Relaxed structures from a DFT study of these cases:
- tricarbonyl(trimethylenemethane)ruthenium adsorbed on a full inhibitor layer of bis(dimethylamino)dimethylsilane (bound by SiMe2(NMe2)2 + H* → SiC4H12N* + C2H7N; 2.0 per nm²) on amorphous TiO2 with 4.1 OH per nm²
- the reaction O-H* + Ru(tmm)(CO)3 → O-Ru(CO)3(tmm·H)* (Ru(tmm)(CO)3 = tricarbonyl(trimethylenemethane)ruthenium) at a full inhibitor layer of bis(dimethylamino)dimethylsilane (bound by SiMe2(NMe2)2 + H* → SiC4H12N* + C2H7N; 2.0 per nm²) on amorphous TiO2 with 4.1 OH per nm²
- the reaction Ru(tmm)(CO)3 → Ru(tmm)(CO)2* + CO (Ru(tmm)(CO)3 = tricarbonyl(trimethylenemethane)ruthenium) at a full inhibitor layer of bis(dimethylamino)dimethylsilane (bound by SiMe2(NMe2)2 + H* → SiC4H12N* + C2H7N; 2.0 per nm²) on amorphous TiO2 with 4.1 OH per nm²
- the reaction [C4H12NSi]* + Ru(tmm)(CO)3 → [C4H12NSi]Ru(tmm)(CO)2* + CO (Ru(tmm)(CO)3 = tricarbonyl(trimethylenemethane)ruthenium) at a full inhibitor layer of bis(dimethylamino)dimethylsilane (bound by SiMe2(NMe2)2 + H* → SiC4H12N* + C2H7N; 2.0 per nm²) on amorphous TiO2 with 4.1 OH per nm²
- tricarbonyl(trimethylenemethane)ruthenium adsorbed on a full inhibitor layer of bis(dimethylamino)dimethylsilane (bound by SiMe2(NMe2)2 + H* → SiC4H12N* + C2H7N; 2.0 per nm²), less one molecule per cell, on amorphous TiO2 with 4.1 OH per nm²
- the reaction O-H* + Ru(tmm)(CO)3 → O-Ru(CO)3(tmm·H)* (Ru(tmm)(CO)3 = tricarbonyl(trimethylenemethane)ruthenium) at a full inhibitor layer of bis(dimethylamino)dimethylsilane (bound by SiMe2(NMe2)2 + H* → SiC4H12N* + C2H7N; 2.0 per nm²), less one molecule per cell, on amorphous TiO2 with 4.1 OH per nm²
- the reaction Ru(tmm)(CO)3 → Ru(tmm)(CO)2* + CO (Ru(tmm)(CO)3 = tricarbonyl(trimethylenemethane)ruthenium) at a full inhibitor layer of bis(dimethylamino)dimethylsilane (bound by SiMe2(NMe2)2 + H* → SiC4H12N* + C2H7N; 2.0 per nm²), less one molecule per cell, on amorphous TiO2 with 4.1 OH per nm²
- the reaction [C4H12NSi]* + Ru(tmm)(CO)3 → [C4H12NSi]Ru(tmm)(CO)2* + CO (Ru(tmm)(CO)3 = tricarbonyl(trimethylenemethane)ruthenium) at a full inhibitor layer of bis(dimethylamino)dimethylsilane (bound by SiMe2(NMe2)2 + H* → SiC4H12N* + C2H7N; 2.0 per nm²), less one molecule per cell, on amorphous TiO2 with 4.1 OH per nm²

They can include metastable forms and reference structures, such as a clean host or a free molecule. Learned potentials proposed many of the starting structures, and made any amorphous part.

A slab (C19H45N3O78RuSi3Ti36), relaxed in r2SCAN+rVV10 with the first 47 atoms held:
185
Lattice="13 0 0 -6.5 11.2583 0 0 0 30" pbc="T T F"
O 7.145 3.862 6
O -3.152 5.491 6.403
O 4.19 3.112 6.476
O 3.922 0.177 6.751
Ti 8.773 4.061 6.781
O -2.293 8.465 6.923
O 9.6 2.466 7.042
Ti 5.65 3.967 7.069
Ti -2.344 6.75 7.475
Ti 3.905 1.723 7.724
O 5.365 5.664 7.66
Ti -2.189 10.043 7.885
O -0.652 6.258 7.987
Ti 9.406 1.253 8.396
O 8.118 4.448 8.43
O 4.618 8.38 8.356
O 4.009 11.092 8.418
O 5.609 2.754 8.466
O 7.615 0.843 8.588
O 2.293 1.978 8.579
O -0.467 9.516 8.633
O -3.709 9.711 8.83
Ti 5.281 6.845 9.042
O 4.681 0.531 9.054
O -3.212 6.684 9.059
O 7.301 7.459 9.077
O 1.489 4.777 9.332
O 6.505 10.214 9.357
Ti 4.756 9.804 9.48
Ti 6.247 1.338 9.596
Ti 8.244 5.801 9.605
Ti 0.101 5.889 9.558
Ti -5.105 9.102 9.731
O 9.809 2.031 9.945
O 3.756 6.204 9.909
Ti 1.299 1.832 10.098
Ti 0.307 9.35 10.187
O 2.165 9.78 10.227
O -0.526 1.768 10.281
O 6.402 5.481 10.282
O 0.693 7.411 10.531
Ti 2.87 4.807 10.566
O -1.097 5.112 10.661
O 4.293 3.589 10.766
O 5.373 8.192 10.752
O -0.17 11.157 10.923
O 1.778 0.325 10.963
O 6.78 2.579 11.064
Ti 10.989 1.42 11.196
O 8.897 5.031 11.153
O 1.806 3.086 11.332
O -1.363 8.974 11.317
O 4.393 10.723 11.268
Ti 5.805 4.263 11.446
O -4.411 8.73 11.414
Ti -2.456 4.942 11.829
Ti 2.672 10.134 11.952
O 8.767 0.714 12.149
O 10.695 3.049 12.147
O 1.957 5.51 12.108
Ti 1.506 7.304 12.31
Ti -2.869 8.569 12.301
O 4.69 5.599 12.381
Ti 5.079 7.515 12.37
O 3.127 8.121 12.367
O 0.949 9.335 12.43
O -2.458 6.763 12.504
Ti 2.165 0.096 12.725
Ti 7.438 1.83 12.662
Ti -0.739 10.374 12.677
O -2.701 10.563 12.753
O 6.812 7.002 12.976
O 11.931 1.197 13.095
Ti 1.857 3.428 13.198
O 6.331 3.886 13.31
O 6.237 0.752 13.458
O 5.45 8.966 13.521
O 2.139 1.667 13.567
O -5.593 10.344 13.556
O -2.224 4.751 13.785
Ti -1.464 3 13.878
O 0.483 6.874 13.874
O 0.251 3.695 13.953
H 0.222 5.941 13.951
O -3.782 8.21 14.024
Ti 7.31 8.37 14.012
O 3.522 10.537 14.008
Ti 5.461 10.827 13.962
O 8.376 2.589 14.111
O -1.039 9.228 14.104
O 3.222 4.032 14.244
Ti 4.761 4.951 14.208
Ti -2.984 6.438 14.386
O 4.354 6.665 14.714
H 7.079 0.344 14.979
Ti 7.463 4.14 15.029
O 8.483 5.603 14.997
O 1.483 8.835 15.332
O 10.778 2.423 15.388
Ti -0.299 8.191 15.417
H -2.792 10.541 15.405
O -1.768 6.931 15.516
O 7.859 0.321 15.565
Ti 2.725 10.056 15.595
O 5.94 11.15 15.648
H 3.005 0.888 15.687
O 5.861 4.628 15.675
O 6.77 8.025 15.697
Ti 9.046 1.864 15.773
H 1.274 2.347 16.082
Ti 5.055 7.586 16.148
H 2.144 5.789 16.204
C -3.257 11.192 16.154
H -0.069 4.776 16.382
O 4.037 9.052 16.398
O 8.148 3.174 16.531
H -3.598 8.635 16.728
N -4.447 10.563 16.709
O 9.789 0.353 16.845
Si 0.56 0.109 16.894
H 3.994 0.108 16.937
H 10.75 0.326 16.947
C 0.819 1.944 16.988
O -0.667 8.999 17.026
H -0.14 2.446 17.128
C 1.919 6.374 17.1
H 2.481 7.301 17.058
N 0.481 6.654 17.166
C -0.243 5.379 17.278
H -1.313 5.536 17.378
C -4.119 9.328 17.399
O 5.042 6.718 17.706
H 1.47 2.198 17.829
H -5.014 8.828 17.762
H 2.254 5.802 17.975
H 8.728 6.51 18.011
H 0.117 4.806 18.141
H 7.904 4.952 18.068
H 6.029 3.719 18.201
Si -0.074 8.003 18.191
H -3.444 9.525 18.245
H 5.841 9.705 18.325
H 4.308 3.975 18.414
C 6.202 10.73 18.423
H 2.135 9.16 18.46
O 6.848 0.845 18.63
H 11.839 0.095 18.671
O 10.789 3.061 18.704
C 8.256 5.779 18.683
H -2.298 7.148 18.84
C 5.286 4.16 18.868
Si 5.541 5.987 19.107
C 1.341 8.78 19.107
H -6.112 10.771 19.274
C 7.617 1.204 19.396
H 9.037 5.386 19.351
C -1.403 7.475 19.369
C 10.061 2.606 19.464
N 7.176 6.358 19.452
H 0.954 9.62 19.687
H 5.324 3.633 19.824
H 1.794 8.069 19.803
H 8.171 8.161 19.946
H -1.07 6.658 20.015
H -1.685 8.315 20.008
H 3.436 6.302 20.318
C 7.631 7.33 20.421
C 4.46 6.65 20.473
H 4.437 7.743 20.487
H 3.02 10.253 20.643
Ru 8.881 1.786 20.718
H 4.584 11.211 20.743
H 6.794 7.749 20.979
C 3.536 11.133 21.004
H 8.318 6.865 21.143
C 7.934 3.346 21.283
H 4.786 6.298 21.454
O 7.385 4.246 21.729
H 1.109 10.88 22.086
C 9.585 0.507 22.203
H 11.28 1.859 22.269
C 8.171 0.491 22.407
C 10.23 1.746 22.508
H 7.756 1.044 23.24
H 9.866 2.333 23.342

A slab (C19H45N3O78RuSi3Ti36), relaxed in r2SCAN+rVV10 with the first 47 atoms held:
185
Lattice="13 0 0 -6.5 11.2583 0 0 0 30" pbc="T T F"
O 7.145 3.862 6
O -3.152 5.491 6.403
O 4.19 3.112 6.476
O 3.922 0.177 6.751
Ti 8.773 4.061 6.781
O -2.293 8.465 6.923
O 9.6 2.466 7.042
Ti 5.65 3.967 7.069
Ti -2.344 6.75 7.475
Ti 3.905 1.723 7.724
O 5.365 5.664 7.66
Ti -2.189 10.043 7.885
O -0.652 6.258 7.987
Ti 9.406 1.253 8.396
O 8.118 4.448 8.43
O 4.618 8.38 8.356
O 4.009 11.092 8.418
O 5.609 2.754 8.466
O 7.615 0.843 8.588
O 2.293 1.978 8.579
O -0.467 9.516 8.633
O -3.709 9.711 8.83
Ti 5.281 6.845 9.042
O 4.681 0.531 9.054
O -3.212 6.684 9.059
O 7.301 7.459 9.077
O 1.489 4.777 9.332
O 6.505 10.214 9.357
Ti 4.756 9.804 9.48
Ti 6.247 1.338 9.596
Ti 8.244 5.801 9.605
Ti 0.101 5.889 9.558
Ti -5.105 9.102 9.731
O 9.809 2.031 9.945
O 3.756 6.204 9.909
Ti 1.299 1.832 10.098
Ti 0.307 9.35 10.187
O 2.165 9.78 10.227
O -0.526 1.768 10.281
O 6.402 5.481 10.282
O 0.693 7.411 10.531
Ti 2.87 4.807 10.566
O -1.097 5.112 10.661
O 4.293 3.589 10.766
O 5.373 8.192 10.752
O -0.17 11.157 10.923
O 1.778 0.325 10.963
O 6.783 2.575 11.065
Ti 10.989 1.419 11.196
O 8.897 5.029 11.153
O 1.805 3.087 11.333
O -1.368 8.977 11.31
O 4.39 10.724 11.266
Ti 5.808 4.258 11.442
O -4.407 8.74 11.416
Ti -2.457 4.944 11.829
Ti 2.671 10.135 11.952
O 10.693 3.049 12.146
O 1.957 5.514 12.108
O 8.768 0.714 12.158
Ti 1.506 7.306 12.309
Ti -2.865 8.575 12.306
O 4.692 5.6 12.371
Ti 5.078 7.519 12.371
O 3.127 8.126 12.367
O 0.946 9.337 12.428
O -2.465 6.765 12.502
Ti 2.161 0.095 12.727
Ti 7.441 1.834 12.672
Ti -0.74 10.381 12.671
O -2.701 10.575 12.749
O 6.809 7.002 12.982
O 11.934 1.195 13.097
Ti 1.857 3.426 13.198
O 6.327 3.879 13.307
O 6.244 0.748 13.464
O 5.457 8.976 13.512
O 2.142 1.668 13.568
O -5.585 10.347 13.582
O -2.224 4.753 13.784
Ti -1.468 3 13.875
H 0.219 5.945 13.947
O 0.483 6.877 13.873
O 0.25 3.693 13.95
O -3.793 8.211 14.027
Ti 7.301 8.367 14.025
O 3.527 10.533 14.022
Ti 5.464 10.832 13.973
O 8.372 2.589 14.126
O -1.06 9.214 14.08
O 3.219 4.036 14.246
Ti 4.762 4.948 14.19
Ti -2.992 6.44 14.383
O 4.352 6.674 14.69
H 7.093 0.344 14.983
Ti 7.464 4.14 15.047
O 8.481 5.603 15.001
O 1.468 8.856 15.328
O 10.777 2.416 15.38
Ti -0.308 8.201 15.406
H -2.889 10.44 15.41
O -1.779 6.941 15.511
O 7.862 0.324 15.582
Ti 2.734 10.051 15.609
H 2.966 0.815 15.675
O 5.85 4.64 15.661
O 6.749 8.01 15.708
O 5.928 11.148 15.667
Ti 9.049 1.865 15.794
H 1.287 2.313 16.048
H 2.19 5.87 16.228
Ti 5.04 7.541 16.153
C -3.304 11.125 16.158
H 0.017 4.802 16.271
O 4.022 9.007 16.417
O 8.144 3.18 16.536
H -3.744 8.575 16.827
N -4.487 10.551 16.784
H 3.983 0.04 16.904
Si 0.529 0.118 16.927
O 9.791 0.341 16.855
H 10.75 0.32 16.976
C 0.824 1.951 16.967
O -0.7 9.01 17.011
H -0.125 2.477 17.084
C 1.909 6.444 17.116
N 0.463 6.676 17.124
H 2.448 7.386 17.104
C -0.213 5.373 17.175
H -1.29 5.485 17.243
H 3.484 4.012 17.501
C -4.172 9.328 17.499
H 4.973 3.103 17.701
O 5.025 6.576 17.666
H 1.486 2.224 17.794
H 7.599 6.645 17.866
H 0.142 4.791 18.034
H 2.219 5.877 18.003
H -5.061 8.901 17.958
H 8.74 5.32 18.081
C 4.287 3.784 18.206
Si -0.158 7.984 18.174
H -3.427 9.525 18.283
H 5.664 9.809 18.321
O 10.695 3.12 18.371
H 2.024 9.136 18.548
C 6.14 10.782 18.459
C 7.935 5.885 18.571
H -2.392 7.052 18.641
Si 5.179 5.34 18.746
H 11.858 0.225 18.768
N 6.85 5 18.921
H 3.839 3.262 19.058
H 7.988 3.249 19.153
C -1.533 7.354 19.242
C 1.209 8.753 19.167
H -6.158 10.702 19.292
C 11.039 3.226 19.459
H 8.367 6.389 19.451
C 7.267 3.862 19.708
H 0.811 9.592 19.743
H -1.207 6.489 19.826
H 1.642 8.04 19.873
H -1.867 8.124 19.942
H 6.414 3.224 19.952
H 0.992 4.302 19.982
H 0.766 1.865 20.088
H 3.307 6.065 20.22
C 4.39 5.954 20.328
H 4.799 6.925 20.62
H 7.735 4.166 20.658
C 0.599 4.362 20.991
C 0.395 1.964 21.1
H 4.566 5.254 21.15
Ru -1.379 3.326 21.275
H 0.666 5.331 21.472
H 0.296 1.044 21.664
C 0.632 3.186 21.803
C -2.409 4.858 21.78
C 10.375 2.022 21.91
O -2.994 5.782 22.115
O 9.651 1.228 22.3
C -0.027 3.301 23.066
H 0.019 4.245 23.594
H -0.138 2.416 23.68

A slab (C12H39N3O75Si3Ti36), relaxed in r2SCAN+rVV10 with the first 47 atoms held:
168
Lattice="13 0 0 -6.5 11.2583 0 0 0 30" pbc="T T F"
O 7.145 3.862 6
O -3.152 5.491 6.403
O 4.19 3.112 6.476
O 3.922 0.177 6.751
Ti 8.773 4.061 6.781
O -2.293 8.465 6.923
O 9.6 2.466 7.042
Ti 5.65 3.967 7.07
Ti -2.344 6.75 7.475
Ti 3.905 1.723 7.724
O 5.365 5.664 7.66
Ti -2.189 10.043 7.885
O -0.652 6.258 7.987
Ti 9.406 1.253 8.396
O 8.118 4.448 8.43
O 4.618 8.38 8.356
O 4.009 11.092 8.418
O 5.609 2.754 8.466
O 7.615 0.843 8.588
O 2.293 1.978 8.579
O -0.467 9.516 8.633
O -3.709 9.711 8.83
Ti 5.281 6.845 9.042
O 4.681 0.531 9.054
O -3.212 6.684 9.059
O 7.301 7.459 9.077
O 1.489 4.777 9.332
O 6.505 10.214 9.357
Ti 4.756 9.804 9.48
Ti 6.247 1.338 9.596
Ti 8.244 5.801 9.605
Ti 0.101 5.889 9.558
Ti -5.105 9.102 9.731
O 9.809 2.031 9.945
O 3.756 6.204 9.909
Ti 1.299 1.832 10.098
Ti 0.307 9.35 10.187
O 2.165 9.78 10.227
O -0.526 1.768 10.281
O 6.402 5.481 10.282
O 0.693 7.411 10.531
Ti 2.87 4.807 10.566
O -1.097 5.112 10.661
O 4.293 3.589 10.766
O 5.373 8.192 10.752
O -0.17 11.157 10.923
O 1.778 0.325 10.963
O 6.784 2.577 11.06
Ti 10.989 1.421 11.197
O 8.898 5.032 11.154
O 1.806 3.086 11.335
O -1.365 8.976 11.318
O 4.391 10.725 11.268
Ti 5.809 4.257 11.441
O -4.412 8.734 11.416
Ti -2.455 4.943 11.83
Ti 2.669 10.138 11.951
O 10.696 3.05 12.15
O 1.959 5.51 12.11
O 8.767 0.715 12.152
Ti 1.506 7.305 12.311
Ti -2.871 8.574 12.303
O 4.693 5.601 12.371
Ti 5.074 7.519 12.368
O 3.127 8.123 12.364
O 0.947 9.336 12.429
O -2.457 6.768 12.5
Ti 2.16 0.095 12.727
Ti 7.435 1.832 12.665
Ti -0.74 10.374 12.677
O -2.704 10.567 12.755
O 6.808 7.001 12.982
O 11.93 1.198 13.1
Ti 1.861 3.427 13.2
O 6.331 3.874 13.303
O 6.24 0.75 13.462
O 5.453 8.97 13.516
O 2.14 1.666 13.569
O -5.591 10.344 13.573
O -2.212 4.757 13.782
Ti -1.463 3.002 13.881
O 0.491 6.879 13.88
O 0.255 3.69 13.959
H 0.224 5.948 13.955
O -3.788 8.21 14.027
Ti 7.303 8.365 14.022
O 3.522 10.533 14.014
Ti 5.46 10.828 13.966
O 8.378 2.589 14.114
O -1.047 9.223 14.097
O 3.23 4.027 14.245
Ti 4.763 4.956 14.189
Ti -2.974 6.445 14.382
O 4.332 6.671 14.693
H 7.084 0.344 14.984
Ti 7.474 4.148 15.029
O 8.498 5.606 14.986
O 1.472 8.852 15.339
O 10.776 2.433 15.394
Ti -0.304 8.202 15.423
H -2.861 10.488 15.422
O -1.762 6.932 15.519
O 7.856 0.326 15.58
O 5.879 4.683 15.649
Ti 2.731 10.057 15.605
H 2.957 0.848 15.688
O 6.745 8.002 15.702
O 5.92 11.144 15.659
Ti 9.044 1.869 15.778
H 1.267 2.338 16.114
Ti 5.034 7.55 16.147
C -3.307 11.157 16.167
H 2.189 5.872 16.292
H 0.022 4.805 16.372
O 4.028 9.024 16.407
O 8.151 3.187 16.527
O 9.797 0.352 16.842
H -3.679 8.608 16.794
N -4.492 10.554 16.757
Si 0.518 0.107 16.925
H 3.961 0.08 16.933
H 10.758 0.321 16.94
C 0.778 1.944 17.007
O -0.704 9.024 17.016
H -0.186 2.448 17.101
H 2.452 7.409 17.127
C 1.917 6.466 17.171
N 0.47 6.696 17.182
H 4.661 2.809 17.26
C -0.207 5.394 17.265
H -1.284 5.511 17.328
H 3.808 4.348 17.378
H 7.915 6.139 17.496
C -4.17 9.326 17.461
O 5.024 6.619 17.685
H 1.395 2.208 17.869
H -5.066 8.852 17.855
C 4.298 3.572 17.963
H 0.15 4.83 18.137
H 2.243 5.923 18.067
Si -0.15 8.027 18.2
H -3.476 9.526 18.29
H 5.724 9.739 18.326
H 2.032 9.192 18.526
C 6.145 10.738 18.452
H 3.544 3.095 18.608
C 7.701 5.956 18.552
H 11.822 0.139 18.744
N 5.38 4.123 18.742
H -2.378 7.09 18.713
H 6.606 2.403 18.809
H 8.247 5.054 18.84
Si 5.861 5.767 18.827
H 8.104 6.793 19.128
C 1.221 8.827 19.161
C -1.527 7.445 19.296
H -6.154 10.713 19.289
C 6.106 3.115 19.482
H 0.827 9.684 19.713
H 1.66 8.136 19.885
H -1.874 8.268 19.925
H -1.203 6.637 19.956
H 5.435 2.545 20.14
H 6.874 3.569 20.113
C 5.412 6.531 20.472
H 5.724 7.578 20.521
H 4.332 6.491 20.634
H 5.891 6.003 21.301

A slab (C12H39N3O75Si3Ti36), relaxed in r2SCAN+rVV10 with the first 47 atoms held:
168
Lattice="13 0 0 -6.5 11.2583 0 0 0 30" pbc="T T F"
O 7.145 3.862 6
O -3.152 5.491 6.403
O 4.19 3.112 6.476
O 3.922 0.177 6.751
Ti 8.773 4.061 6.781
O -2.293 8.465 6.923
O 9.6 2.466 7.042
Ti 5.65 3.967 7.07
Ti -2.344 6.75 7.475
Ti 3.905 1.723 7.724
O 5.365 5.664 7.66
Ti -2.189 10.043 7.885
O -0.652 6.258 7.987
Ti 9.406 1.253 8.396
O 8.118 4.448 8.43
O 4.618 8.38 8.356
O 4.009 11.092 8.418
O 5.609 2.754 8.466
O 7.615 0.843 8.588
O 2.293 1.978 8.579
O -0.467 9.516 8.633
O -3.709 9.711 8.83
Ti 5.281 6.845 9.042
O 4.681 0.531 9.054
O -3.212 6.684 9.059
O 7.301 7.459 9.077
O 1.489 4.777 9.332
O 6.505 10.214 9.357
Ti 4.756 9.804 9.48
Ti 6.247 1.338 9.596
Ti 8.244 5.801 9.605
Ti 0.101 5.889 9.558
Ti -5.105 9.102 9.731
O 9.809 2.031 9.945
O 3.756 6.204 9.909
Ti 1.299 1.832 10.098
Ti 0.307 9.35 10.187
O 2.165 9.78 10.227
O -0.526 1.768 10.281
O 6.402 5.481 10.282
O 0.693 7.411 10.531
Ti 2.87 4.807 10.566
O -1.097 5.112 10.661
O 4.293 3.589 10.766
O 5.373 8.192 10.752
O -0.17 11.157 10.923
O 1.778 0.325 10.963
O 6.781 2.579 11.064
Ti 10.989 1.42 11.197
O 8.897 5.031 11.153
O 1.807 3.086 11.334
O -1.363 8.975 11.316
O 4.393 10.724 11.267
Ti 5.805 4.262 11.444
O -4.412 8.735 11.417
Ti -2.456 4.943 11.829
Ti 2.674 10.131 11.95
O 8.771 0.713 12.148
O 10.695 3.049 12.147
O 1.956 5.512 12.108
Ti 1.507 7.304 12.308
Ti -2.868 8.572 12.301
O 4.688 5.6 12.374
Ti 5.079 7.516 12.37
O 3.128 8.124 12.365
O 0.949 9.335 12.429
O -2.458 6.765 12.501
Ti 2.166 0.096 12.726
Ti 7.442 1.826 12.66
Ti -0.736 10.372 12.68
O -2.7 10.566 12.753
O 6.812 7.004 12.976
O 11.928 1.197 13.101
Ti 1.861 3.425 13.199
O 6.326 3.891 13.31
O 6.244 0.748 13.46
O 5.454 8.973 13.514
O 2.151 1.667 13.57
O -5.587 10.349 13.57
O -2.221 4.753 13.782
Ti -1.467 3.002 13.879
O 0.251 3.685 13.949
O 0.487 6.877 13.875
H 0.224 5.945 13.952
O -3.781 8.213 14.024
Ti 7.311 8.373 14.013
O 3.522 10.542 14.009
Ti 5.461 10.828 13.969
O 8.375 2.594 14.109
O -1.043 9.224 14.104
O 3.219 4.039 14.248
Ti 4.76 4.955 14.2
Ti -2.981 6.443 14.383
O 4.356 6.675 14.693
H 7.08 0.354 14.978
Ti 7.463 4.151 15.023
O 8.484 5.611 14.99
O 1.472 8.858 15.329
O 10.775 2.435 15.395
Ti -0.294 8.189 15.418
H -2.868 10.456 15.42
O -1.766 6.924 15.517
O 7.851 0.335 15.577
Ti 2.726 10.067 15.598
H 2.945 0.814 15.685
O 5.862 4.646 15.669
O 6.767 8.027 15.695
O 5.927 11.142 15.662
Ti 9.04 1.875 15.775
H 1.256 2.31 16.138
Ti 5.05 7.584 16.14
H 0.219 4.739 16.236
H 2.28 5.991 16.202
C -3.311 11.126 16.166
O 4.032 9.051 16.391
O 8.145 3.192 16.525
O 9.796 0.362 16.836
H -3.675 8.575 16.798
N -4.489 10.519 16.768
Si 0.52 0.072 16.936
H 3.962 0.055 16.925
H 10.758 0.331 16.923
C 0.788 1.906 17.039
O -0.688 8.957 17.043
H -1.187 5.335 17.126
C -0.102 5.287 17.126
C 1.956 6.483 17.124
N 0.495 6.629 17.117
H -0.173 2.412 17.16
H 2.439 7.452 17.184
C -4.154 9.294 17.472
H 4.051 3.137 17.632
O 5.032 6.704 17.69
H 1.425 2.159 17.89
H 5.784 3.343 17.905
H -5.042 8.823 17.887
H 0.237 4.722 18.003
H 2.292 5.874 17.971
H 7.528 4.828 18.203
Si -0.216 7.871 18.184
H -3.445 9.502 18.285
H 5.753 9.676 18.327
C 4.822 3.257 18.408
H -2.455 6.861 18.444
C 6.144 10.688 18.453
H 11.799 0.064 18.733
H 7.798 6.482 18.739
H 1.894 9.058 18.773
H 4.831 2.342 19.014
C 7.269 5.554 18.974
Si 5.442 5.879 19.069
C -1.663 7.185 19.121
N 4.566 4.415 19.247
H 2.47 4.12 19.337
C 1.064 8.597 19.314
H -6.164 10.685 19.299
H -1.372 6.332 19.74
H -2.078 7.949 19.782
H 7.649 5.18 19.928
H 0.61 9.368 19.941
C 3.338 4.282 19.996
H 1.479 7.833 19.977
H 3.998 7.398 20.41
H 5.682 7.891 20.445
C 5.02 7.021 20.481
H 3.143 5.171 20.595
H 3.388 3.421 20.676
H 5.146 6.546 21.456

A slab (C19H45N3O78RuSi3Ti36), relaxed in r2SCAN+rVV10 with the first 47 atoms held:
185
Lattice="13 0 0 -6.5 11.2583 0 0 0 30" pbc="T T F"
O 7.145 3.862 6
O -3.152 5.491 6.403
O 4.19 3.112 6.476
O 3.922 0.177 6.751
Ti 8.773 4.061 6.781
O -2.293 8.465 6.923
O 9.6 2.466 7.042
Ti 5.65 3.967 7.07
Ti -2.344 6.75 7.475
Ti 3.905 1.723 7.724
O 5.365 5.664 7.66
Ti -2.189 10.043 7.885
O -0.652 6.258 7.987
Ti 9.406 1.253 8.396
O 8.118 4.448 8.43
O 4.618 8.38 8.356
O 4.009 11.092 8.418
O 5.609 2.754 8.466
O 7.615 0.843 8.588
O 2.293 1.978 8.579
O -0.467 9.516 8.633
O -3.709 9.711 8.83
Ti 5.281 6.845 9.042
O 4.681 0.531 9.054
O -3.212 6.684 9.059
O 7.301 7.459 9.077
O 1.489 4.777 9.332
O 6.505 10.214 9.357
Ti 4.756 9.804 9.48
Ti 6.247 1.338 9.596
Ti 8.244 5.801 9.605
Ti 0.101 5.889 9.558
Ti -5.105 9.102 9.731
O 9.809 2.031 9.945
O 3.756 6.204 9.909
Ti 1.299 1.832 10.098
Ti 0.307 9.35 10.187
O 2.165 9.78 10.227
O -0.526 1.768 10.281
O 6.402 5.481 10.282
O 0.693 7.411 10.531
Ti 2.87 4.807 10.566
O -1.097 5.112 10.661
O 4.293 3.589 10.766
O 5.373 8.192 10.752
O -0.17 11.157 10.923
O 1.778 0.325 10.963
O 6.791 2.589 11.055
Ti 10.989 1.413 11.196
O 8.891 5.038 11.157
O 1.809 3.087 11.331
O 4.399 10.708 11.288
Ti 5.809 4.258 11.444
O -4.411 8.71 11.4
O -1.345 8.97 11.353
Ti -2.458 4.935 11.823
Ti 2.657 10.148 11.95
O 10.685 3.045 12.13
O 1.963 5.514 12.113
O 8.78 0.717 12.156
Ti 1.527 7.312 12.308
Ti -2.885 8.558 12.292
O 4.699 5.613 12.394
Ti 5.086 7.519 12.369
O 3.14 8.128 12.366
O 0.961 9.333 12.442
O -2.442 6.763 12.494
Ti 2.162 0.07 12.72
Ti 7.455 1.862 12.671
Ti -0.734 10.374 12.698
O -2.698 10.528 12.773
O 6.82 7.01 13.003
O 11.931 1.198 13.071
Ti 1.865 3.411 13.197
O 6.338 3.887 13.3
O 6.234 0.781 13.429
O -5.601 10.305 13.511
O 2.131 1.646 13.553
O 5.427 8.941 13.559
O -2.221 4.742 13.767
Ti -1.461 2.986 13.855
O 0.259 3.676 13.94
O 0.575 6.94 13.934
Ti 5.429 10.813 13.932
H 0.292 6.014 14.024
O -3.783 8.201 14.022
O 8.385 2.604 14.114
Ti 7.295 8.36 14.066
O 3.515 10.571 14.109
O 3.24 4.006 14.247
Ti 4.765 4.951 14.212
O -0.937 9.318 14.207
Ti -2.955 6.436 14.372
H 7.128 0.394 14.845
O 4.3 6.642 14.77
Ti 7.495 4.144 15.022
O 8.525 5.604 15.027
H -2.8 10.277 15.333
H 2.925 0.613 15.393
O 10.791 2.416 15.362
O 7.832 0.371 15.522
O -1.695 6.909 15.455
Ti -0.225 8.216 15.477
O 1.495 8.935 15.56
O 5.954 11.096 15.59
O 5.885 4.646 15.662
O 6.723 7.96 15.74
Ti 9.073 1.85 15.842
Ti 2.773 10.16 15.754
C -3.303 10.998 15.982
H 0.775 4.717 16.155
Ti 5.007 7.552 16.199
H 1.678 2.129 16.255
O 8.158 3.2 16.535
O 4.061 9.059 16.483
H 2.452 6.273 16.617
N -4.472 10.389 16.6
H 3.92 0.058 16.738
H 0 2.379 16.715
H -0.902 4.986 16.657
H -3.563 8.503 16.754
Si -5.936 11.241 16.834
C 0.898 1.808 16.95
C 0.139 5.117 16.949
O 9.655 0.468 17.031
O -0.794 8.795 17.15
H 3.834 4.393 17.159
N 0.45 6.529 17.166
C -4.091 9.229 17.381
H 4.258 2.725 17.549
C 1.877 6.656 17.465
H 2.151 7.696 17.608
H -2.772 6.252 17.662
H 10.225 3.492 17.837
O 4.949 6.64 17.761
H -4.96 8.734 17.805
O 5.899 0.307 17.934
H 11.326 2.098 17.947
H 0.339 4.525 17.852
H 7.783 5.382 17.912
H 1.229 2.075 17.957
C 3.95 3.688 17.979
C 7.004 0.184 18.165
Si -0.657 7.508 18.155
H -3.402 9.512 18.192
H 6.074 9.491 18.301
C 6.208 10.573 18.339
H 2.965 3.542 18.448
H 2.164 6.084 18.357
H 5.211 11.01 18.379
C 10.764 2.834 18.517
C -2.23 6.604 18.537
H 8.067 3.126 18.784
N 4.919 4.173 18.934
C 7.432 5.812 18.851
H 7.764 6.852 18.887
Ru 8.763 0.266 18.99
Si 5.579 5.763 18.997
H -1.513 3.44 19.069
H -2.893 7.267 19.097
C 3.029 9.757 19.123
H -2.021 5.748 19.185
H -6.242 10.818 19.252
C 9.862 2.192 19.52
C 8.477 2.462 19.536
O 3.506 8.78 19.458
H 7.927 5.292 19.675
H 1.036 8.473 19.731
H 5.373 2.287 19.754
C 0.066 7.99 19.8
C 5.065 3.293 20.07
H 11.419 0.878 20.184
C 10.383 1.158 20.328
H -0.619 8.675 20.307
H 0.179 7.11 20.44
H 7.923 2.406 20.465
H 4.126 3.184 20.635
C 5.155 6.539 20.647
C 1.413 11.224 20.61
H 5.535 7.561 20.71
H 5.822 3.669 20.763
H 4.078 6.568 20.823
H 10.002 0.996 21.328
H 5.612 5.971 21.461
O 0.865 11.036 21.597
